Relaxed structures from a DFT study of an adlayer of atomic C on Si-terminated tetragonal WSi2(112)

They can include metastable forms and reference structures, such as a clean host or a free molecule. Learned potentials proposed many of the starting structures, and made any amorphous part.

A slab (C9Si60W24), relaxed in rev-vdW-DF2 with the first 48 atoms held:
93
Lattice="12.8777 0 0 -3.2607 9.6582 0 0 0 22.5" pbc="T T F"
Si 3.079 3.092 6
Si 9.518 3.092 6
Si -0.154 6.311 6
Si 6.285 6.311 6
Si 3.051 9.531 6
Si 9.49 9.531 6
Si 5.51 2.3 6.67
Si 11.949 2.3 6.67
Si 2.276 5.519 6.67
Si 8.715 5.519 6.67
Si -0.957 8.739 6.67
Si 5.482 8.739 6.67
W 1.479 1.485 7.322
W 7.918 1.485 7.322
W 4.685 4.705 7.322
W 11.124 4.705 7.322
W 1.451 7.924 7.322
W 7.89 7.924 7.322
Si 3.887 0.671 7.973
Si 10.326 0.671 7.973
Si 0.654 3.89 7.973
Si 7.093 3.89 7.973
Si 3.86 7.109 7.973
Si 10.299 7.109 7.973
Si 3.085 3.098 8.643
Si 9.524 3.098 8.643
Si -0.148 6.317 8.643
Si 6.29 6.317 8.643
Si 3.057 9.537 8.643
Si 9.496 9.537 8.643
W 5.493 2.283 9.294
W 11.932 2.283 9.294
W 2.26 5.503 9.294
W 8.699 5.503 9.294
W -0.973 8.722 9.294
W 5.465 8.722 9.294
Si 1.462 1.468 9.946
Si 7.901 1.468 9.946
Si 4.668 4.688 9.946
Si 11.107 4.688 9.946
Si 1.435 7.907 9.946
Si 7.874 7.907 9.946
Si 3.893 0.676 10.616
Si 10.332 0.676 10.616
Si 0.66 3.896 10.616
Si 7.099 3.896 10.616
Si 3.866 7.115 10.616
Si 10.304 7.115 10.616
W 9.51 3.086 11.216
W 3.069 3.086 11.317
W -0.145 6.309 11.316
W 6.281 6.289 11.29
W 3.105 9.532 11.29
W 9.478 9.562 11.302
Si 2.259 5.504 11.937
Si 5.498 8.757 11.943
Si 5.512 2.248 11.977
Si 11.917 2.321 11.97
Si 8.662 5.476 11.987
Si -0.999 8.714 11.992
Si 11.085 4.706 12.418
Si 7.898 7.947 12.534
Si 1.484 1.511 12.593
Si 4.698 4.655 12.576
Si 1.523 7.904 12.591
Si 8.019 1.518 12.683
W 3.931 0.553 13.09
W 3.925 7.11 13.209
W 10.292 7.128 13.198
W 10.416 0.699 13.297
W 7.045 3.897 13.364
W 0.604 4.054 13.354
Si 3.109 9.613 13.898
Si 2.891 3.191 14.046
C -1.588 5.113 14.22
Si -0.251 6.612 14.174
Si 9.3 9.231 14.165
Si 5.877 5.931 14.313
C -0.538 8.462 14.295
Si 5.45 2.096 14.602
C 10.743 2.144 14.725
Si 2.778 5.435 14.673
C 4.316 8.485 14.674
Si -0.292 2.24 14.832
Si 10.099 3.833 14.783
C 8.405 4.46 14.802
Si 8.504 6.333 14.813
Si 6.136 8.633 14.802
C 0.997 5.516 14.855
C 3.627 1.759 14.988
Si 2.366 0.383 15.183
C 0.605 0.728 15.214
C 6.923 7.069 15.252

A slab (C9Si60W24), relaxed in rev-vdW-DF2 with the first 48 atoms held:
93
Lattice="12.8777 0 0 -3.2607 9.6582 0 0 0 22.5" pbc="T T F"
Si 3.079 3.092 6
Si 9.518 3.092 6
Si -0.154 6.311 6
Si 6.285 6.311 6
Si 3.051 9.531 6
Si 9.49 9.531 6
Si 5.51 2.3 6.67
Si 11.949 2.3 6.67
Si 2.276 5.519 6.67
Si 8.715 5.519 6.67
Si -0.957 8.739 6.67
Si 5.482 8.739 6.67
W 1.479 1.485 7.322
W 7.918 1.485 7.322
W 4.685 4.705 7.322
W 11.124 4.705 7.322
W 1.451 7.924 7.322
W 7.89 7.924 7.322
Si 3.887 0.671 7.973
Si 10.326 0.671 7.973
Si 0.654 3.89 7.973
Si 7.093 3.89 7.973
Si 3.86 7.109 7.973
Si 10.299 7.109 7.973
Si 3.085 3.098 8.643
Si 9.524 3.098 8.643
Si -0.148 6.317 8.643
Si 6.29 6.317 8.643
Si 3.057 9.537 8.643
Si 9.496 9.537 8.643
W 5.493 2.283 9.294
W 11.932 2.283 9.294
W 2.26 5.503 9.294
W 8.699 5.503 9.294
W -0.973 8.722 9.294
W 5.465 8.722 9.294
Si 1.462 1.468 9.946
Si 7.901 1.468 9.946
Si 4.668 4.688 9.946
Si 11.107 4.688 9.946
Si 1.435 7.907 9.946
Si 7.874 7.907 9.946
Si 3.893 0.676 10.616
Si 10.332 0.676 10.616
Si 0.66 3.896 10.616
Si 7.099 3.896 10.616
Si 3.866 7.115 10.616
Si 10.304 7.115 10.616
W 6.275 6.295 11.187
W 3.101 3.117 11.326
W 9.537 3.064 11.345
W -0.181 6.334 11.341
W 3.054 9.524 11.305
W 9.493 9.531 11.32
Si 5.535 2.287 11.911
Si 11.986 2.308 11.943
Si 2.269 5.542 11.871
Si 8.653 5.482 11.916
Si 5.458 8.69 11.914
Si -0.957 8.79 11.919
Si 4.784 4.727 12.512
Si 7.833 7.907 12.493
Si 7.957 1.459 12.704
Si 11.106 4.752 12.685
Si 1.501 7.953 12.741
Si 1.467 1.472 12.877
W 4.004 0.666 13.21
W 0.72 4.017 13.247
W 3.919 7.111 13.227
W 10.213 7.151 13.228
W 10.355 0.63 13.267
W 7.141 3.89 13.294
Si -0.23 6.551 13.946
Si 6.352 0.023 14.024
Si 9.76 3.246 14.015
Si 3.064 3.511 13.98
Si 9.226 9.283 14.018
C 3.93 5.153 14.572
C 10.869 1.978 14.708
C 3.991 2.141 14.654
Si 5.786 2.237 14.748
Si 2.311 5.998 14.722
Si 8.413 6.102 14.67
C -1.404 7.746 14.665
Si 6.023 8.447 14.706
C 0.797 0.822 14.77
Si -0.215 2.347 14.837
C 8.486 4.28 14.785
Si 5.731 5.338 14.777
C 4.182 8.428 14.759
C 0.675 5.335 14.916
Si -0.918 9.496 14.865
C 6.742 6.803 15.106

A slab (C10Si60W24), relaxed in rev-vdW-DF2 with the first 48 atoms held:
94
Lattice="12.8777 0 0 -3.2607 9.6582 0 0 0 22.5" pbc="T T F"
Si 3.079 3.092 6
Si 9.518 3.092 6
Si -0.154 6.311 6
Si 6.285 6.311 6
Si 3.051 9.531 6
Si 9.49 9.531 6
Si 5.51 2.3 6.67
Si 11.949 2.3 6.67
Si 2.276 5.519 6.67
Si 8.715 5.519 6.67
Si -0.957 8.739 6.67
Si 5.482 8.739 6.67
W 1.479 1.485 7.322
W 7.918 1.485 7.322
W 4.685 4.705 7.322
W 11.124 4.705 7.322
W 1.451 7.924 7.322
W 7.89 7.924 7.322
Si 3.887 0.671 7.973
Si 10.326 0.671 7.973
Si 0.654 3.89 7.973
Si 7.093 3.89 7.973
Si 3.86 7.109 7.973
Si 10.299 7.109 7.973
Si 3.085 3.098 8.643
Si 9.524 3.098 8.643
Si -0.148 6.317 8.643
Si 6.29 6.317 8.643
Si 3.057 9.537 8.643
Si 9.496 9.537 8.643
W 5.493 2.283 9.294
W 11.932 2.283 9.294
W 2.26 5.503 9.294
W 8.699 5.503 9.294
W -0.973 8.722 9.294
W 5.465 8.722 9.294
Si 1.462 1.468 9.946
Si 7.901 1.468 9.946
Si 4.668 4.688 9.946
Si 11.107 4.688 9.946
Si 1.435 7.907 9.946
Si 7.874 7.907 9.946
Si 3.893 0.676 10.616
Si 10.332 0.676 10.616
Si 0.66 3.896 10.616
Si 7.099 3.896 10.616
Si 3.866 7.115 10.616
Si 10.304 7.115 10.616
W 3.061 3.089 11.23
W 9.5 3.089 11.23
W -0.166 6.299 11.27
W 6.273 6.299 11.27
W 3.091 9.531 11.336
W 9.53 9.531 11.336
Si 5.499 2.298 11.91
Si 11.938 2.298 11.91
Si -0.889 8.753 11.923
Si 5.55 8.753 11.923
Si 2.236 5.512 11.962
Si 8.675 5.512 11.962
Si 4.608 4.671 12.548
Si 11.047 4.671 12.548
Si 1.594 1.486 12.649
Si 8.033 1.485 12.649
Si 1.435 7.907 12.839
Si 7.874 7.907 12.84
W 4.008 0.731 13.224
W 10.447 0.731 13.224
W 0.689 3.928 13.247
W 7.128 3.928 13.247
W 3.95 7.061 13.189
W 10.389 7.061 13.189
Si 6.39 0.116 14.002
Si 12.829 0.116 14.002
Si -0.397 6.053 13.952
Si 6.042 6.053 13.952
C 0.782 1.881 14.458
C 7.221 1.881 14.458
Si 5.449 2.567 14.456
Si 11.888 2.567 14.456
C -2.153 8.477 14.632
C 4.286 8.477 14.632
Si 2.241 6.124 14.74
Si 8.68 6.123 14.74
C 0.774 7.241 14.738
C 7.213 7.241 14.738
Si -0.324 8.734 14.771
Si 6.115 8.734 14.771
C 3.865 1.992 14.997
C 10.304 1.992 14.997
C 1.77 4.401 14.998
C 8.209 4.401 14.999
Si 2.257 2.705 15.207
Si 8.696 2.705 15.207

A slab (C10Si60W24), relaxed in rev-vdW-DF2 with the first 48 atoms held:
94
Lattice="12.8777 0 0 -3.2607 9.6582 0 0 0 22.5" pbc="T T F"
Si 3.079 3.092 6
Si 9.518 3.092 6
Si -0.154 6.311 6
Si 6.285 6.311 6
Si 3.051 9.531 6
Si 9.49 9.531 6
Si 5.51 2.3 6.67
Si 11.949 2.3 6.67
Si 2.276 5.519 6.67
Si 8.715 5.519 6.67
Si -0.957 8.739 6.67
Si 5.482 8.739 6.67
W 1.479 1.485 7.322
W 7.918 1.485 7.322
W 4.685 4.705 7.322
W 11.124 4.705 7.322
W 1.451 7.924 7.322
W 7.89 7.924 7.322
Si 3.887 0.671 7.973
Si 10.326 0.671 7.973
Si 0.654 3.89 7.973
Si 7.093 3.89 7.973
Si 3.86 7.109 7.973
Si 10.299 7.109 7.973
Si 3.085 3.098 8.643
Si 9.524 3.098 8.643
Si -0.148 6.317 8.643
Si 6.29 6.317 8.643
Si 3.057 9.537 8.643
Si 9.496 9.537 8.643
W 5.493 2.283 9.294
W 11.932 2.283 9.294
W 2.26 5.503 9.294
W 8.699 5.503 9.294
W -0.973 8.722 9.294
W 5.465 8.722 9.294
Si 1.462 1.468 9.946
Si 7.901 1.468 9.946
Si 4.668 4.688 9.946
Si 11.107 4.688 9.946
Si 1.435 7.907 9.946
Si 7.874 7.907 9.946
Si 3.893 0.676 10.616
Si 10.332 0.676 10.616
Si 0.66 3.896 10.616
Si 7.099 3.896 10.616
Si 3.866 7.115 10.616
Si 10.304 7.115 10.616
W 3.065 3.082 11.232
W 9.498 3.096 11.232
W -0.198 6.277 11.323
W 6.273 6.307 11.296
W 3.095 9.531 11.304
W 9.519 9.516 11.307
Si 5.485 2.291 11.933
Si 11.95 2.265 11.908
Si 8.657 5.505 11.903
Si -0.935 8.706 11.945
Si 5.518 8.763 11.944
Si 2.249 5.491 11.97
Si 11.089 4.609 12.532
Si 1.621 1.428 12.618
Si 4.636 4.706 12.567
Si 1.491 7.94 12.636
Si 7.922 7.98 12.622
Si 8.024 1.553 12.69
W 4.008 0.649 13.218
W 0.794 3.852 13.207
W 3.88 7.138 13.223
W 10.433 0.725 13.284
W 7.066 3.974 13.319
W 10.289 7.121 13.32
Si 6.366 0.051 13.883
Si 12.802 0.074 14.037
Si -0.403 5.814 14.19
C 10.725 5.247 14.32
Si 5.807 6.017 14.294
C 0.896 1.79 14.422
Si -0.827 2.49 14.438
Si 5.568 2.348 14.492
C -2.194 8.469 14.746
Si -0.319 8.564 14.739
C 4.258 8.55 14.681
Si 2.155 6.149 14.784
Si 8.371 6.4 14.8
Si 6.07 8.731 14.829
C 3.9 1.95 14.937
C 10.361 2.201 14.899
Si 9.71 3.836 14.915
C 8.083 4.575 14.933
C 1.843 4.37 14.971
C 0.563 7.013 15.121
Si 2.317 2.672 15.2
C 6.833 7.158 15.281

A slab (C11Si60W24), relaxed in rev-vdW-DF2 with the first 48 atoms held:
95
Lattice="12.8777 0 0 -3.2607 9.6582 0 0 0 22.5" pbc="T T F"
Si 3.079 3.092 6
Si 9.518 3.092 6
Si -0.154 6.311 6
Si 6.285 6.311 6
Si 3.051 9.531 6
Si 9.49 9.531 6
Si 5.51 2.3 6.67
Si 11.949 2.3 6.67
Si 2.276 5.519 6.67
Si 8.715 5.519 6.67
Si -0.957 8.739 6.67
Si 5.482 8.739 6.67
W 1.479 1.485 7.322
W 7.918 1.485 7.322
W 4.685 4.705 7.322
W 11.124 4.705 7.322
W 1.451 7.924 7.322
W 7.89 7.924 7.322
Si 3.887 0.671 7.973
Si 10.326 0.671 7.973
Si 0.654 3.89 7.973
Si 7.093 3.89 7.973
Si 3.86 7.109 7.973
Si 10.299 7.109 7.973
Si 3.085 3.098 8.643
Si 9.524 3.098 8.643
Si -0.148 6.317 8.643
Si 6.29 6.317 8.643
Si 3.057 9.537 8.643
Si 9.496 9.537 8.643
W 5.493 2.283 9.294
W 11.932 2.283 9.294
W 2.26 5.503 9.294
W 8.699 5.503 9.294
W -0.973 8.722 9.294
W 5.465 8.722 9.294
Si 1.462 1.468 9.946
Si 7.901 1.468 9.946
Si 4.668 4.688 9.946
Si 11.107 4.688 9.946
Si 1.435 7.907 9.946
Si 7.874 7.907 9.946
Si 3.893 0.676 10.616
Si 10.332 0.676 10.616
Si 0.66 3.896 10.616
Si 7.099 3.896 10.616
Si 3.866 7.115 10.616
Si 10.304 7.115 10.616
W 3.07 3.082 11.235
W 9.489 3.108 11.248
W -0.181 6.286 11.225
W 6.269 6.289 11.268
W 3.095 9.517 11.306
W 9.502 9.554 11.311
Si 5.484 2.274 11.926
Si 11.915 2.322 11.937
Si 8.656 5.532 11.931
Si -0.885 8.735 11.93
Si 5.546 8.737 11.938
Si 2.192 5.48 11.983
Si 8.032 1.444 12.644
Si 4.592 4.663 12.571
Si 1.51 7.934 12.574
Si 1.596 1.494 12.65
Si 11.015 4.722 12.657
Si 7.906 7.895 12.826
W 4.031 0.645 13.24
W 10.448 0.718 13.241
W 3.932 7.056 13.223
W 10.401 7.314 13.214
W 0.644 3.939 13.303
W 7.13 3.885 13.293
Si 6.083 6.054 13.889
Si 12.803 0.131 14.036
Si 3.122 9.64 14.029
C 7.215 1.729 14.435
C 10.451 5.516 14.359
C 0.811 1.863 14.461
Si 5.471 2.469 14.476
Si 11.898 2.533 14.512
Si -0.628 5.573 14.708
Si 2.031 6.133 14.669
C 7.368 7.158 14.673
C 4.354 8.404 14.694
Si -0.382 8.566 14.699
Si 8.649 5.79 14.818
C -2.235 8.53 14.776
Si 6.215 8.656 14.787
C 3.881 1.886 15.008
C 10.3 1.955 15.026
C 1.876 4.364 15.014
C 0.418 6.971 15.137
Si 8.646 2.549 15.244
Si 2.299 2.657 15.228
C 7.962 4.199 15.189

A slab (C11Si60W24), relaxed in rev-vdW-DF2 with the first 48 atoms held:
95
Lattice="12.8777 0 0 -3.2607 9.6582 0 0 0 22.5" pbc="T T F"
Si 3.079 3.092 6
Si 9.518 3.092 6
Si -0.154 6.311 6
Si 6.285 6.311 6
Si 3.051 9.531 6
Si 9.49 9.531 6
Si 5.51 2.3 6.67
Si 11.949 2.3 6.67
Si 2.276 5.519 6.67
Si 8.715 5.519 6.67
Si -0.957 8.739 6.67
Si 5.482 8.739 6.67
W 1.479 1.485 7.322
W 7.918 1.485 7.322
W 4.685 4.705 7.322
W 11.124 4.705 7.322
W 1.451 7.924 7.322
W 7.89 7.924 7.322
Si 3.887 0.671 7.973
Si 10.326 0.671 7.973
Si 0.654 3.89 7.973
Si 7.093 3.89 7.973
Si 3.86 7.109 7.973
Si 10.299 7.109 7.973
Si 3.085 3.098 8.643
Si 9.524 3.098 8.643
Si -0.148 6.317 8.643
Si 6.29 6.317 8.643
Si 3.057 9.537 8.643
Si 9.496 9.537 8.643
W 5.493 2.283 9.294
W 11.932 2.283 9.294
W 2.26 5.503 9.294
W 8.699 5.503 9.294
W -0.973 8.722 9.294
W 5.465 8.722 9.294
Si 1.462 1.468 9.946
Si 7.901 1.468 9.946
Si 4.668 4.688 9.946
Si 11.107 4.688 9.946
Si 1.435 7.907 9.946
Si 7.874 7.907 9.946
Si 3.893 0.676 10.616
Si 10.332 0.676 10.616
Si 0.66 3.896 10.616
Si 7.099 3.896 10.616
Si 3.866 7.115 10.616
Si 10.304 7.115 10.616
W 3.069 3.083 11.235
W 9.488 3.108 11.248
W -0.181 6.286 11.225
W 6.269 6.288 11.267
W 3.095 9.517 11.305
W 9.502 9.554 11.312
Si 5.484 2.273 11.926
Si 11.914 2.323 11.937
Si 8.657 5.531 11.931
Si -0.886 8.735 11.931
Si 5.546 8.736 11.937
Si 2.193 5.48 11.983
Si 8.03 1.443 12.644
Si 4.591 4.664 12.571
Si 1.509 7.935 12.573
Si 1.596 1.495 12.65
Si 11.015 4.723 12.657
Si 7.906 7.895 12.826
W 4.03 0.645 13.241
W 10.447 0.719 13.241
W 3.932 7.058 13.224
W 10.401 7.315 13.215
W 0.644 3.94 13.302
W 7.129 3.885 13.293
Si 6.083 6.054 13.886
Si 12.802 0.132 14.037
Si 3.118 9.638 14.032
C 7.215 1.726 14.435
C 10.45 5.517 14.36
C 0.811 1.864 14.463
Si 5.471 2.468 14.477
Si 11.898 2.534 14.513
Si -0.629 5.573 14.71
Si 2.029 6.133 14.668
C 7.369 7.158 14.671
C 4.348 8.402 14.701
Si -0.383 8.567 14.698
Si 8.649 5.789 14.819
C -2.235 8.531 14.777
Si 6.211 8.654 14.786
C 3.88 1.886 15.009
C 10.3 1.955 15.025
C 1.876 4.365 15.014
C 0.417 6.972 15.138
Si 8.646 2.548 15.244
Si 2.299 2.658 15.228
C 7.962 4.198 15.188

A slab (C11Si60W24), relaxed in rev-vdW-DF2 with the first 48 atoms held:
95
Lattice="12.8777 0 0 -3.2607 9.6582 0 0 0 22.5" pbc="T T F"
Si 3.079 3.092 6
Si 9.518 3.092 6
Si -0.154 6.311 6
Si 6.285 6.311 6
Si 3.051 9.531 6
Si 9.49 9.531 6
Si 5.51 2.3 6.67
Si 11.949 2.3 6.67
Si 2.276 5.519 6.67
Si 8.715 5.519 6.67
Si -0.957 8.739 6.67
Si 5.482 8.739 6.67
W 1.479 1.485 7.322
W 7.918 1.485 7.322
W 4.685 4.705 7.322
W 11.124 4.705 7.322
W 1.451 7.924 7.322
W 7.89 7.924 7.322
Si 3.887 0.671 7.973
Si 10.326 0.671 7.973
Si 0.654 3.89 7.973
Si 7.093 3.89 7.973
Si 3.86 7.109 7.973
Si 10.299 7.109 7.973
Si 3.085 3.098 8.643
Si 9.524 3.098 8.643
Si -0.148 6.317 8.643
Si 6.29 6.317 8.643
Si 3.057 9.537 8.643
Si 9.496 9.537 8.643
W 5.493 2.283 9.294
W 11.932 2.283 9.294
W 2.26 5.503 9.294
W 8.699 5.503 9.294
W -0.973 8.722 9.294
W 5.465 8.722 9.294
Si 1.462 1.468 9.946
Si 7.901 1.468 9.946
Si 4.668 4.688 9.946
Si 11.107 4.688 9.946
Si 1.435 7.907 9.946
Si 7.874 7.907 9.946
Si 3.893 0.676 10.616
Si 10.332 0.676 10.616
Si 0.66 3.896 10.616
Si 7.099 3.896 10.616
Si 3.866 7.115 10.616
Si 10.304 7.115 10.616
W 3.073 3.095 11.223
W 9.495 3.098 11.247
W -0.173 6.293 11.248
W 6.243 6.265 11.32
W 3.071 9.506 11.285
W 9.505 9.575 11.29
Si 5.509 2.253 11.905
Si 11.923 2.326 11.932
Si 2.203 5.506 11.91
Si 8.675 5.533 11.923
Si -0.917 8.763 11.938
Si 5.523 8.708 11.95
Si 4.635 4.577 12.525
Si 8.039 1.392 12.59
Si 1.462 7.986 12.561
Si 1.599 1.613 12.724
Si 11.002 4.719 12.722
Si 7.897 7.877 12.875
W 10.427 0.694 13.227
W 7.249 3.805 13.233
W 10.386 7.323 13.221
W 3.99 0.71 13.277
W 3.863 7.138 13.314
W 0.587 4.017 13.359
Si 12.789 0.129 13.87
Si 6.107 5.941 13.907
Si 3.053 9.619 14.086
C 4.418 5.276 14.31
C 7.305 1.638 14.382
Si 5.624 2.412 14.422
C 10.363 5.551 14.412
Si 11.984 2.371 14.521
Si 1.844 6.4 14.706
C 7.276 7.103 14.719
Si -0.49 8.705 14.741
Si -0.745 5.616 14.801
C 4.25 8.421 14.834
C -2.317 8.615 14.765
Si 6.122 8.615 14.758
C 10.298 1.971 14.916
C 3.938 2.215 14.907
C 1.767 4.567 14.9
Si 8.586 5.766 14.895
Si 3.408 3.896 14.965
Si 8.651 2.531 15.229
C 7.913 4.155 15.203
C 0.226 7.087 15.187

A slab (C11Si60W24), relaxed in rev-vdW-DF2 with the first 48 atoms held:
95
Lattice="12.8777 0 0 -3.2607 9.6582 0 0 0 22.5" pbc="T T F"
Si 3.079 3.092 6
Si 9.518 3.092 6
Si -0.154 6.311 6
Si 6.285 6.311 6
Si 3.051 9.531 6
Si 9.49 9.531 6
Si 5.51 2.3 6.67
Si 11.949 2.3 6.67
Si 2.276 5.519 6.67
Si 8.715 5.519 6.67
Si -0.957 8.739 6.67
Si 5.482 8.739 6.67
W 1.479 1.485 7.322
W 7.918 1.485 7.322
W 4.685 4.705 7.322
W 11.124 4.705 7.322
W 1.451 7.924 7.322
W 7.89 7.924 7.322
Si 3.887 0.671 7.973
Si 10.326 0.671 7.973
Si 0.654 3.89 7.973
Si 7.093 3.89 7.973
Si 3.86 7.109 7.973
Si 10.299 7.109 7.973
Si 3.085 3.098 8.643
Si 9.524 3.098 8.643
Si -0.148 6.317 8.643
Si 6.29 6.317 8.643
Si 3.057 9.537 8.643
Si 9.496 9.537 8.643
W 5.493 2.283 9.294
W 11.932 2.283 9.294
W 2.26 5.503 9.294
W 8.699 5.503 9.294
W -0.973 8.722 9.294
W 5.465 8.722 9.294
Si 1.462 1.468 9.946
Si 7.901 1.468 9.946
Si 4.668 4.688 9.946
Si 11.107 4.688 9.946
Si 1.435 7.907 9.946
Si 7.874 7.907 9.946
Si 3.893 0.676 10.616
Si 10.332 0.676 10.616
Si 0.66 3.896 10.616
Si 7.099 3.896 10.616
Si 3.866 7.115 10.616
Si 10.304 7.115 10.616
W 3.056 3.087 11.231
W 9.498 3.102 11.232
W -0.19 6.286 11.318
W 6.284 6.29 11.312
W 3.087 9.546 11.295
W 9.524 9.515 11.306
Si 5.452 2.276 11.879
Si 11.95 2.269 11.906
Si 8.674 5.505 11.909
Si -0.925 8.717 11.946
Si 2.247 5.504 11.966
Si 5.507 8.752 11.959
Si 11.109 4.615 12.53
Si 1.592 1.448 12.615
Si 4.621 4.699 12.58
Si 1.518 7.959 12.627
Si 7.93 7.975 12.626
Si 8.078 1.519 12.713
W 3.985 0.668 13.221
W 0.783 3.861 13.207
W 3.9 7.103 13.222
W 10.446 0.713 13.251
W 10.329 7.155 13.312
W 7.111 3.955 13.369
Si 12.799 0.098 14.049
Si 6.317 0.229 13.985
Si -0.392 5.837 14.196
C 7.096 2.003 14.282
C 10.731 5.284 14.296
Si 5.882 6.067 14.265
C 0.866 1.821 14.43
Si 12.004 2.494 14.421
Si 5.364 2.63 14.493
C 4.14 8.586 14.64
C -2.182 8.501 14.748
Si -0.304 8.575 14.739
Si 2.158 6.178 14.785
Si 5.953 8.785 14.791
C 10.294 2.248 14.851
Si 9.663 3.896 14.86
C 8.101 4.798 14.9
Si 8.405 6.611 14.865
C 3.86 1.889 15.024
C 1.844 4.39 14.957
Si 2.291 2.686 15.205
C 0.563 7.025 15.151
C 6.808 7.265 15.29

A slab (C12Si60W24), relaxed in rev-vdW-DF2 with the first 48 atoms held:
96
Lattice="12.8777 0 0 -3.2607 9.6582 0 0 0 22.5" pbc="T T F"
Si 3.079 3.092 6
Si 9.518 3.092 6
Si -0.154 6.311 6
Si 6.285 6.311 6
Si 3.051 9.531 6
Si 9.49 9.531 6
Si 5.51 2.3 6.67
Si 11.949 2.3 6.67
Si 2.276 5.519 6.67
Si 8.715 5.519 6.67
Si -0.957 8.739 6.67
Si 5.482 8.739 6.67
W 1.479 1.485 7.322
W 7.918 1.485 7.322
W 4.685 4.705 7.322
W 11.124 4.705 7.322
W 1.451 7.924 7.322
W 7.89 7.924 7.322
Si 3.887 0.671 7.973
Si 10.326 0.671 7.973
Si 0.654 3.89 7.973
Si 7.093 3.89 7.973
Si 3.86 7.109 7.973
Si 10.299 7.109 7.973
Si 3.085 3.098 8.643
Si 9.524 3.098 8.643
Si -0.148 6.317 8.643
Si 6.29 6.317 8.643
Si 3.057 9.537 8.643
Si 9.496 9.537 8.643
W 5.493 2.283 9.294
W 11.932 2.283 9.294
W 2.26 5.503 9.294
W 8.699 5.503 9.294
W -0.973 8.722 9.294
W 5.465 8.722 9.294
Si 1.462 1.468 9.946
Si 7.901 1.468 9.946
Si 4.668 4.688 9.946
Si 11.107 4.688 9.946
Si 1.435 7.907 9.946
Si 7.874 7.907 9.946
Si 3.893 0.676 10.616
Si 10.332 0.676 10.616
Si 0.66 3.896 10.616
Si 7.099 3.896 10.616
Si 3.866 7.115 10.616
Si 10.304 7.115 10.616
W -0.141 6.325 11.199
W 3.09 3.114 11.339
W 9.508 3.104 11.3
W 6.266 6.314 11.252
W 3.053 9.535 11.328
W 9.488 9.509 11.271
Si 5.474 2.297 11.88
Si 2.263 5.532 11.884
Si 8.63 5.521 11.869
Si -0.988 8.687 11.933
Si 5.534 8.71 11.927
Si 11.968 2.268 11.991
Si 8.092 1.425 12.604
Si 1.456 1.561 12.607
Si 11.23 4.736 12.607
Si 1.537 7.853 12.594
Si 4.753 4.727 12.697
Si 7.924 7.947 12.817
W 0.698 4.021 13.239
W 10.297 7.042 13.162
W 3.9 0.695 13.335
W 10.444 0.807 13.335
W 7.142 3.844 13.296
W 3.945 7.123 13.258
Si 6.365 0.213 13.897
Si 9.578 3.483 13.949
Si 2.949 3.45 14.121
C 0.55 8.496 14.072
C 7.272 1.893 14.258
C 10.355 5.2 14.282
Si 5.517 2.465 14.545
Si 2.178 5.835 14.471
Si 8.586 5.763 14.451
C 3.937 5.168 14.572
Si -0.572 7.133 14.64
C 7.368 8.677 14.555
C 0.416 5.587 14.736
C 4.016 8.562 14.713
Si 1.747 0.298 14.818
C 10.461 2.18 14.798
Si -0.604 2.468 14.751
C 3.81 2.092 14.982
C 7.027 5.061 14.967
C -2.143 8.171 15.017
Si 5.686 8.104 15.185
Si 5.475 5.87 15.326
Si 9.079 8.968 15.336
C 0.169 0.988 15.405

A slab (C12Si60W24), relaxed in rev-vdW-DF2 with the first 48 atoms held:
96
Lattice="12.8777 0 0 -3.2607 9.6582 0 0 0 22.5" pbc="T T F"
Si 3.079 3.092 6
Si 9.518 3.092 6
Si -0.154 6.311 6
Si 6.285 6.311 6
Si 3.051 9.531 6
Si 9.49 9.531 6
Si 5.51 2.3 6.67
Si 11.949 2.3 6.67
Si 2.276 5.519 6.67
Si 8.715 5.519 6.67
Si -0.957 8.739 6.67
Si 5.482 8.739 6.67
W 1.479 1.485 7.322
W 7.918 1.485 7.322
W 4.685 4.705 7.322
W 11.124 4.705 7.322
W 1.451 7.924 7.322
W 7.89 7.924 7.322
Si 3.887 0.671 7.973
Si 10.326 0.671 7.973
Si 0.654 3.89 7.973
Si 7.093 3.89 7.973
Si 3.86 7.109 7.973
Si 10.299 7.109 7.973
Si 3.085 3.098 8.643
Si 9.524 3.098 8.643
Si -0.148 6.317 8.643
Si 6.29 6.317 8.643
Si 3.057 9.537 8.643
Si 9.496 9.537 8.643
W 5.493 2.283 9.294
W 11.932 2.283 9.294
W 2.26 5.503 9.294
W 8.699 5.503 9.294
W -0.973 8.722 9.294
W 5.465 8.722 9.294
Si 1.462 1.468 9.946
Si 7.901 1.468 9.946
Si 4.668 4.688 9.946
Si 11.107 4.688 9.946
Si 1.435 7.907 9.946
Si 7.874 7.907 9.946
Si 3.893 0.676 10.616
Si 10.332 0.676 10.616
Si 0.66 3.896 10.616
Si 7.099 3.896 10.616
Si 3.866 7.115 10.616
Si 10.304 7.115 10.616
W -0.128 6.324 11.215
W 6.272 6.318 11.247
W 9.467 9.514 11.238
W 3.108 3.108 11.34
W 9.507 3.11 11.314
W 3.063 9.534 11.329
Si 5.489 2.31 11.886
Si 11.976 2.298 11.939
Si 2.292 5.524 11.867
Si 8.632 5.51 11.91
Si -1.014 8.71 11.921
Si 5.525 8.715 11.911
Si 8.096 1.423 12.615
Si 11.235 4.766 12.645
Si 1.538 7.846 12.59
Si 4.762 4.702 12.687
Si 7.895 7.932 12.739
Si 1.332 1.419 12.81
W 3.943 0.638 13.179
W 0.717 4.061 13.214
W 3.965 7.084 13.241
W 10.276 7.09 13.182
W 10.453 0.829 13.309
W 7.126 3.774 13.384
Si 6.427 0.169 13.895
Si 9.614 3.476 13.985
Si 2.938 3.362 14.054
C 0.633 8.554 14.153
C 7.25 1.873 14.287
C 10.396 5.194 14.336
Si 2.242 5.785 14.462
C 7.41 8.69 14.469
Si 5.388 2.296 14.563
C 3.978 5.077 14.594
Si 8.659 5.786 14.551
C 0.405 0.918 14.666
Si -0.535 2.464 14.651
C 0.471 5.579 14.692
Si -0.472 7.145 14.719
C 4.07 8.516 14.708
C 10.536 2.16 14.799
Si 9.359 8.835 14.818
Si 2.191 0.406 15.025
C 3.587 1.89 15.042
C 7.111 5.036 15.029
Si 5.758 8.081 15.154
Si 5.534 5.834 15.266
C -1.802 8.248 15.344
